Relaxed point defects in Ag2Te3S (Cc)

Each is one defect in a periodic cell, named by the atoms that it adds and removes. Nearby atoms may have rearranged, and its site needn't be the most stable one. Unless it was free, the lattice is the bulk crystal's, which may come from another functional.

Sb in place of one Te atom (Ag16S8SbTe23, charge -1), loosely relaxed in r2SCAN+rVV10:
48
Lattice="6.9582 6.128 6.6375 6.9582 -6.128 6.6375 7.6646 6.128 -7.3668" pbc="T T T"
Ag 9.032 4.175 -4.093
S 7.989 6.079 -2.889
Te 11.581 7.942 -2.571
Te 11.497 3.868 -2.472
Te 7.955 1.794 -2.371
Ag 14.416 7.985 -0.866
Ag 10.696 1.824 -0.756
Te 14.427 4.256 -0.783
Ag 14.685 0.077 -0.627
Ag 11.062 6.194 -0.468
Te 7.105 4.266 -0.414
Ag 3.393 1.854 -0.347
Ag 7.429 0.105 -0.216
S 13.501 6.142 0.552
S 9.867 0.013 0.745
Te 13.174 2.269 0.849
Te 13.309 10.427 0.805
Te 9.665 4.329 1.001
S 2.511 0.051 1.136
Te 5.887 2.293 1.252
Sb 16.005 1.846 2.548
Ag 12.38 4.253 2.689
Ag 16.104 6.022 2.661
Ag 12.48 -0.078 2.817
Te 12.338 8.027 2.799
Ag 8.716 -1.863 2.875
Te 8.701 1.908 2.993
Ag 8.796 6.046 3.006
Ag 5.066 4.246 3.095
Ag 5.159 -0.061 3.222
S 18.619 6.138 3.591
S 11.307 6.129 3.96
S 7.668 0.018 4.164
Te 14.829 3.83 4.289
Te 11.295 1.82 4.434
Te 11.135 -2.265 4.527
Te 7.627 -4.329 4.642
Te 7.528 3.877 4.709
Ag 14.029 1.825 6.041
Te 17.699 4.242 5.997
Te 10.433 4.28 6.429
Ag 10.682 0.078 6.509
S 13.143 0.044 7.546
Te 16.486 2.272 7.68
Te 12.974 4.345 7.867
Te 9.323 -1.786 7.989
Te 9.229 2.268 8.049
Te 12.003 1.915 9.801

Sb in place of one Te atom (Ag16S8SbTe23, charge +1), loosely relaxed in r2SCAN+rVV10:
48
Lattice="6.9582 6.128 6.6375 6.9582 -6.128 6.6375 7.6646 6.128 -7.3668" pbc="T T T"
Ag 9.09 4.347 -4.03
S 7.85 6.41 -2.603
Te 11.509 3.877 -2.484
Te 11.656 7.931 -2.461
Te 8.019 1.829 -2.383
Te 14.473 4.227 -0.792
Ag 14.341 8.045 -0.827
Ag 10.727 1.854 -0.71
Ag 3.336 1.78 -0.432
Te 7.082 4.331 -0.446
Ag 11.146 6.12 -0.408
Ag 7.408 0.18 -0.225
S 13.578 6.146 0.592
S 9.871 0.015 0.73
Te 13.229 2.327 0.972
Te 9.58 4.336 0.986
Te 5.834 2.278 1.126
Te 13.637 10.44 1.103
S 2.98 -0.078 1.334
Ag 15.988 6.064 2.525
Ag 12.187 -0.057 2.606
Ag 12.475 4.379 2.648
Te 16.05 1.936 2.682
Ag 8.726 -1.869 2.784
Te 12.387 8.083 2.804
Ag 5.043 -0.073 2.913
Te 8.493 1.902 2.908
Ag 5.075 4.247 3.011
Ag 8.926 5.98 3.109
S 18.602 6.128 3.529
S 7.379 -0.072 3.925
S 11.412 6.116 4.04
Te 10.991 1.713 4.307
Sb 14.921 4.04 4.331
Te 11.114 -2.193 4.514
Te 7.435 3.885 4.735
Te 7.726 -4.426 4.776
Ag 14.035 1.873 5.926
Te 17.574 4.156 5.909
Ag 21.246 6.156 5.866
Te 10.491 4.23 6.372
Ag 10.608 0.065 6.497
S 13.088 0.056 7.488
Te 13.243 4.044 7.535
Te 16.601 2.24 7.723
Te 9.361 -1.854 8.032
Te 9.323 2.198 8.015
Te 11.972 1.891 9.813

One Ag vacancy (Ag19S10Te30), relaxed in r2SCAN+rVV10:
59
Lattice="0 12.2561 0 7.6646 -6.128 -7.3668 -2.9493 -18.3841 -13.822" pbc="T T T"
S 3.518 -18.316 -20
Te 3.428 -14.026 -19.65
Te 3.244 -22.218 -19.496
Ag 2.383 -20.279 -17.732
Te 2.448 -16.457 -17.672
Ag 2.734 -12.31 -17.588
S 5.192 -12.285 -16.56
S 1.527 -18.382 -16.391
Te 5.033 -16.569 -16.305
Te 4.93 -8.352 -16.168
Te 1.399 -10.468 -16.088
Te 1.27 -14.495 -15.968
Ag 4.043 -10.282 -14.322
Te 4.077 -14.106 -14.205
Ag 4.332 -6.012 -14.216
Ag 0.427 -16.451 -14.121
Ag 0.673 -12.16 -14.008
Te 0.418 -7.898 -14.004
S 3.156 -12.215 -12.996
S -0.588 -6.084 -12.855
Te 3.035 -7.896 -12.694
Te 2.938 -3.886 -12.564
Te -0.62 -14.045 -12.493
Te -0.698 -9.992 -12.407
Ag 5.714 -8.108 -10.908
Ag 6.01 -0.095 -10.79
Te 5.822 -4.303 -10.698
Ag 2.084 -1.955 -10.71
Te 2.108 -10.399 -10.613
Ag 2.378 -6.202 -10.585
Ag -1.542 -8.064 -10.527
Ag -1.303 -12.324 -10.423
Te -1.581 -4.273 -10.428
S 4.823 -6.191 -9.57
S 1.164 -0.026 -9.408
Te 4.699 1.78 -9.282
Te 1.03 -4.332 -9.105
Te 4.58 -2.247 -9.134
Te 0.961 -8.365 -8.981
Ag 7.37 2.014 -7.453
Ag 3.704 -4.157 -7.276
Te 7.387 -1.866 -7.347
Ag 3.995 0.092 -7.178
Ag 0.064 1.976 -7.133
Te 3.816 4.286 -7.112
Ag 0.349 -6.049 -7.019
Te 0.082 -1.825 -7.013
S 2.808 -6.091 -5.977
S -0.857 0.059 -5.818
Te 2.666 -1.766 -5.659
Te 2.583 2.249 -5.55
Te -0.987 4.339 -5.522
Te -1.092 -3.888 -5.427
Ag 1.58 3.976 -3.555
Te 1.737 7.934 -3.598
Ag 2.022 -0.075 -3.515
S 0.805 6.06 -2.394
Te 0.663 1.748 -1.966
Te 0.595 9.95 -2.027
